Relaxed crystal structures

MoO2F (P4/mmm), relaxed in r2SCAN+U:
{"group": "P4/mmm", "cell": {"a": 3.784, "c": 4.065}, "sites": [["Mo", "1a", 0, 0, 0], ["O", "2f", 0, 0.5, 0], ["F", "1b", 0, 0, 0.5]]}

NbMoO4 (I41md), relaxed in r2SCANh:
{"group": "I4_1md", "cell": {"a": 6.751, "c": 6.202}, "sites": [["Mo", "4a", 0, 0, 0], ["Nb", "4a", 0, 0, 0.51], ["O", "8b", 0, 0.3036, 0.983], ["O", "8b", 0, 0.3024, 0.5106]]}

NbMoO4 (P21212), relaxed in r2SCAN+U:
{"group": "P2_12_12", "cell": {"a": 5.244, "b": 4.625, "c": 5.853}, "sites": [["Nb", "2a", 0, 0, 0.8839], ["Mo", "2b", 0, 0.5, 0.3921], ["O", "4c", 0.179, 0.2647, 0.1182], ["O", "4c", 0.3462, 0.7317, 0.356]]}

NbMoO4 (P212121), relaxed in r2SCAN+U:
{"group": "P2_12_12_1", "cell": {"a": 9.479, "b": 5.777, "c": 5.494}, "sites": [["Nb", "4a", 0.1291, 0.1208, 0.8736], ["Mo", "4a", 0.868, 0.8818, 0.1292], ["O", "4a", 0.0153, 0.1439, 0.1683], ["O", "4a", 0.9923, 0.8542, 0.8084], ["O", "4a", 0.234, 0.0959, 0.5497], ["O", "4a", 0.7707, 0.8741, 0.4773]]}
